Relaxed point defects in Fe5Al6 (Immm)

Each is one defect in a periodic cell, named by the atoms that it adds and removes. Nearby atoms may have rearranged, and its site needn't be the most stable one. Unless it was free, the lattice is the bulk crystal's, which may come from another functional.

One Fe vacancy (Al60Fe49, net moment 2 μB), relaxed in r2SCAN:
109
Lattice="-9.8687 -3.2238 -5.7212 19.7373 0 0 -19.7373 -19.3648 -11.4298" pbc="T T T"
Al -25.648 -20.819 -15.259
Al -21.706 -20.83 -15.272
Al -17.768 -20.83 -15.272
Al -13.827 -20.819 -15.259
Al -9.869 -21.032 -15.208
Fe -11.753 -19.409 -14.962
Fe -7.984 -19.409 -14.962
Fe -23.669 -19.341 -14.997
Fe -19.737 -19.334 -15.012
Fe -15.806 -19.341 -14.997
Al -19.737 -17.58 -13.282
Al -15.782 -17.574 -13.269
Al -11.846 -17.591 -13.275
Al -7.891 -17.591 -13.275
Al -3.955 -17.574 -13.269
Fe -9.869 -19.367 -13.168
Fe -13.817 -19.359 -13.121
Fe -5.921 -19.359 -13.121
Fe -21.722 -19.345 -13.14
Fe -17.753 -19.345 -13.14
Fe -19.737 -19.364 -11.471
Al -9.869 -14.806 -11.458
Al -17.788 -17.477 -11.417
Al -13.812 -17.463 -11.414
Al -9.869 -17.467 -11.416
Al -5.926 -17.463 -11.414
Al -1.949 -17.477 -11.417
Al -17.765 -14.818 -11.447
Al -13.823 -14.799 -11.45
Al -5.914 -14.799 -11.45
Al -1.973 -14.818 -11.447
Fe -15.802 -12.908 -11.414
Fe -3.936 -12.908 -11.414
Fe -13.828 -12.923 -9.733
Fe -9.869 -12.937 -9.723
Fe -5.909 -12.923 -9.733
Fe -1.98 -12.926 -9.733
Fe 1.98 -12.926 -9.733
Al -15.811 -14.732 -9.579
Al -11.843 -14.681 -9.603
Al -7.894 -14.681 -9.603
Al -3.926 -14.732 -9.579
Al 0 -14.683 -9.619
Al 0 -11.139 -9.583
Al -15.808 -11.109 -9.537
Al -11.846 -11.145 -9.542
Al -7.891 -11.145 -9.542
Al -3.929 -11.109 -9.537
Fe -13.81 -9.653 -9.278
Fe -9.869 -9.655 -9.289
Fe -5.927 -9.653 -9.278
Fe -1.893 -9.597 -9.25
Fe 1.893 -9.597 -9.25
Fe -11.846 -12.933 -7.856
Fe -7.891 -12.933 -7.856
Fe -3.939 -12.929 -7.878
Fe 0 -12.935 -7.877
Fe 3.939 -12.929 -7.878
Al -9.869 -11.447 -7.592
Al -5.917 -11.444 -7.595
Al -1.978 -11.438 -7.594
Al 1.978 -11.438 -7.594
Al 5.917 -11.444 -7.595
Al -9.869 -7.902 -7.546
Al -5.921 -7.894 -7.548
Al 5.921 -7.894 -7.548
Al -1.948 -7.824 -7.542
Al 1.948 -7.824 -7.542
Fe -11.844 -9.662 -7.406
Fe -7.894 -9.662 -7.406
Fe -3.947 -9.648 -7.4
Fe 0 -9.637 -7.436
Fe 3.947 -9.648 -7.4
Fe -9.869 -9.683 -5.715
Fe -1.962 -9.662 -5.727
Fe 1.962 -9.662 -5.727
Al -7.898 -7.771 -5.688
Al -3.95 -7.782 -5.688
Al 0 -7.809 -5.656
Al 3.95 -7.782 -5.688
Al 7.898 -7.771 -5.688
Al -7.928 -5.115 -5.734
Al -3.958 -5.13 -5.732
Al 0 -5.116 -5.719
Al 3.958 -5.13 -5.732
Al 7.928 -5.115 -5.734
Fe -1.959 -3.243 -5.732
Fe 1.959 -3.243 -5.732
Fe 7.829 -3.24 -4.052
Fe 11.909 -3.24 -4.052
Fe -3.942 -3.249 -4.028
Fe 0 -3.24 -4.006
Fe 3.942 -3.249 -4.028
Al -5.93 -5.022 -3.871
Al -1.975 -5.01 -3.875
Al 1.975 -5.01 -3.875
Al 5.93 -5.022 -3.871
Al 9.869 -4.78 -3.775
Fe 5.924 -3.255 -2.149
Fe 13.814 -3.255 -2.149
Fe -1.967 -3.25 -2.144
Fe 1.967 -3.25 -2.144
Al 0 -1.756 -1.892
Al 3.945 -1.776 -1.882
Al 7.883 -1.821 -1.857
Al 11.854 -1.821 -1.857
Al 15.793 -1.776 -1.882
Fe 3.966 -0.004 -0.01
Fe 15.771 -0.004 -0.01

One Al vacancy (Al59Fe50, net moment 1.5 μB), relaxed in r2SCAN:
109
Lattice="-9.8687 -3.2238 -5.7212 19.7373 0 0 -19.7373 -19.3648 -11.4298" pbc="T T T"
Al -25.641 -20.822 -15.278
Al -21.708 -20.827 -15.272
Al -17.767 -20.827 -15.272
Al -13.834 -20.822 -15.278
Fe -9.869 -21 -15.195
Fe -11.783 -19.408 -14.974
Fe -7.954 -19.408 -14.974
Fe -23.674 -19.338 -14.993
Fe -19.737 -19.336 -15.023
Fe -15.801 -19.338 -14.993
Al -19.737 -17.586 -13.304
Al -11.845 -17.587 -13.275
Al -7.893 -17.587 -13.275
Fe -9.869 -19.376 -13.157
Al -15.788 -17.571 -13.247
Al -3.95 -17.571 -13.247
Fe -13.809 -19.371 -13.131
Fe -5.928 -19.371 -13.131
Fe -21.727 -19.344 -13.134
Fe -17.747 -19.344 -13.134
Fe -19.737 -19.351 -11.479
Al -9.869 -14.812 -11.462
Al -17.841 -17.48 -11.395
Al -13.804 -17.464 -11.417
Al -9.869 -17.478 -11.424
Al -5.933 -17.464 -11.417
Al -1.896 -17.48 -11.395
Al -17.752 -14.817 -11.45
Al -13.822 -14.798 -11.449
Al -5.915 -14.798 -11.449
Al -1.986 -14.817 -11.45
Fe -15.802 -12.901 -11.412
Fe -3.935 -12.901 -11.412
Fe 0 -12.915 -11.43
Fe -13.829 -12.923 -9.725
Fe -9.869 -12.937 -9.728
Fe -5.909 -12.923 -9.725
Fe -1.975 -12.928 -9.733
Fe 1.975 -12.928 -9.733
Al -15.805 -14.722 -9.581
Al -11.844 -14.682 -9.602
Al -7.894 -14.682 -9.602
Al -3.932 -14.722 -9.581
Al 0 -14.734 -9.624
Al 0 -11.139 -9.59
Al -15.812 -11.102 -9.535
Al -11.846 -11.148 -9.54
Al -7.891 -11.148 -9.54
Al -3.925 -11.102 -9.535
Fe -13.808 -9.651 -9.28
Fe -9.869 -9.658 -9.275
Fe -5.929 -9.651 -9.28
Fe -1.874 -9.582 -9.24
Fe 1.874 -9.582 -9.24
Fe -11.85 -12.936 -7.85
Fe -7.888 -12.936 -7.85
Fe -3.944 -12.924 -7.88
Fe 0 -12.942 -7.891
Fe 3.944 -12.924 -7.88
Al -9.869 -11.457 -7.585
Al -5.917 -11.437 -7.595
Al -1.979 -11.437 -7.593
Al 1.979 -11.437 -7.593
Al 5.917 -11.437 -7.595
Al -5.92 -7.89 -7.551
Al 5.92 -7.89 -7.551
Al -9.869 -7.9 -7.536
Al -1.952 -7.824 -7.523
Al 1.952 -7.824 -7.523
Fe -11.843 -9.662 -7.404
Fe -7.895 -9.662 -7.404
Fe -3.947 -9.647 -7.4
Fe 0 -9.635 -7.442
Fe 3.947 -9.647 -7.4
Fe -1.965 -9.664 -5.723
Fe 1.965 -9.664 -5.723
Al -7.894 -7.77 -5.686
Al -3.955 -7.783 -5.685
Al 0 -7.806 -5.652
Al 3.955 -7.783 -5.685
Al 7.894 -7.77 -5.686
Al -7.943 -5.112 -5.728
Al -3.934 -5.135 -5.738
Al 0 -5.115 -5.704
Al 3.934 -5.135 -5.738
Al 7.943 -5.112 -5.728
Fe -3.94 -3.25 -4.031
Fe 3.94 -3.25 -4.031
Fe 0 -3.238 -3.999
Fe 7.821 -3.234 -4.031
Fe 11.917 -3.234 -4.031
Al -5.929 -5.024 -3.881
Al -1.973 -5.008 -3.867
Al 1.973 -5.008 -3.867
Al 5.929 -5.024 -3.881
Al 9.869 -4.709 -3.743
Fe 5.934 -3.249 -2.156
Fe 13.803 -3.249 -2.156
Fe -1.963 -3.246 -2.142
Fe 1.963 -3.246 -2.142
Al 3.942 -1.776 -1.877
Al 7.94 -1.826 -1.891
Al 11.797 -1.826 -1.891
Al 15.796 -1.776 -1.877
Al 0 -1.743 -1.895
Fe 3.973 -0.007 -0.011
Fe 7.905 -0.023 -0.016
Fe 11.833 -0.023 -0.016
Fe 15.765 -0.007 -0.011
